Relaxed structures from a DFT study of gaseous GeHMeCl2; name: dichloro(methyl)germane

They can include metastable forms and fragments. An ion may have rearranged or come apart. Learned potentials proposed many of the starting structures.

The neutral form of GeHMeCl2 (1 C, 2 Cl, 1 Ge and 4 H atoms, singlet), relaxed in ωB97X-D3(BJ):
8
pbc="F F F"
Ge 0.754 -0.02 -0.387
H 1.035 -0.808 -1.665
C -1.034 -0.111 0.325
H -1.085 0.493 1.231
H -1.745 0.275 -0.407
H -1.283 -1.146 0.567
Cl 2.122 -0.715 1.11
Cl 1.236 2.033 -0.773

The cation of GeHMeCl2 (1 C, 2 Cl, 1 Ge and 4 H atoms, charge +1, doublet), relaxed in ωB97X-D3(BJ):
8
pbc="F F F"
Ge 0.51 -0.214 -0.567
H 0.694 -0.991 -1.854
C -1.075 -0.012 0.471
H -0.862 0.607 1.342
H -1.844 0.457 -0.147
H -1.419 -1 0.783
Cl 2.31 -0.498 0.68
Cl 1.684 1.651 -0.709

The anion of GeHMeCl2 (1 C, 2 Cl, 1 Ge and 4 H atoms, charge -1, doublet), relaxed in ωB97X-D3(BJ):
8
pbc="F F F"
Ge 0.965 0.133 -0.25
H 1.1 -0.742 -1.529
C -0.894 -0.008 0.394
H -1.016 0.59 1.299
H -1.571 0.37 -0.375
H -1.117 -1.051 0.625
Cl 1.875 -1.517 1.268
Cl 0.656 2.225 -1.432
